Trigonal CsTiO6Cl from first principles

This crystal was modelled from CsTiO6I (P312; itself a constructed crystal) by replacing I by Cl.

We optimised the atoms and lattice with plane-wave r2SCAN in our DFT code, keeping the symmetry. We then ran G0W0@PBE (VASP) on the result. For comparison we relaxed it with PBEsol (our DFT code).

Computing times, on virtual CPUs of a shared AMD EPYC server
Method | k-points | One run
r2SCAN (our DFT code) | 6×6×4 | 33 s on 1 CPU
PBEsol (our DFT code) | 6×6×4 | 18 s on 1 CPU
r2SCAN+D3(BJ) (our DFT code) | 6×6×4 | 21 s on 1 CPU
TASK (GPAW) | 6×6×4 | not given
TASK (VASP) | 6×6×4 | not given
DSH (VASP) | 4×4×2 | not given
HSE06 (VASP) | 4×4×2 | not given
G0W0@PBE (VASP) | 4×4×3 | not given
QSGW (VASP) | 2×2×2 | not given
PBEsol+DMFT (w2dynamics) | 8×8×6 | not given
One run is the wall time to compute the 9-atom cell from scratch, at fixed geometry with those k-points, plus any analysis of its bands, orbitals and charges, which differs between methods. One run of DSH (VASP) leaves out the run for its permittivity. DMFT's k-points and times are for primitive cells, which can have fewer atoms, and one run covers its bands and all the iterations of its loop.

The G0W0@PBE gap is rough, as its basis and k-mesh aren't fully converged.

Trigonal, P312 (No. 149), with a = 4.898 Å, c = 6.688 Å
O 6l (0.6407, 0.0432, 0.355)
Ti 1d (1/3, 2/3, 1/2)
Cl 1f (2/3, 1/3, 1/2)
Cs 1a (0, 0, 0)

Cs has 6 O at 3.02 Å; Ti has 6 O at 1.96 Å; Cl has 6 O at 1.67 Å.

Property | r2SCAN | G0W0@PBE | PBEsol
Band gap (eV) | 1.71 | 3.18 | 1.21
Formation energy (eV/atom) | −1.049 | n/a | −1.073
Volume per atom (Å³) | 15.44 | n/a | 15.23
Mean static permittivity | 12.4 | n/a | n/a
Bulk modulus (GPa) | n/a | n/a | 62
Harmonic-mean electron mass (m_e) | 0.862 | n/a | 0.791

In r2SCAN the gap is indirect; the valence edge is mainly O p; the conduction edge is mainly Ti d and O p. QSGW tends to overestimate gaps. The self-consistent QSGW in the program VASP gives a band gap of 4.67 eV. The hybrid DSH in the program VASP disagrees on the band gap, giving 4.80 eV. Dynamical mean-field theory (PBEsol+DMFT in w2dynamics; U = 4.6 eV and J = 0.57 eV on Ti d; a static U of 4 eV on Cl p and 8 eV on O p) describes the paramagnet at 600 K. Such results depend on U and J, and a gap is typically 0.6 eV off. The paramagnet is an insulator, whose states are 2% Ti d just below the gap and 56% just above. It has a gap of about 3.1 eV and no large unscreened d moment.

At 0 K, r2SCAN finds no imaginary vibration at the zone centre, though PBEsol finds a vibration that is very soft or unstable.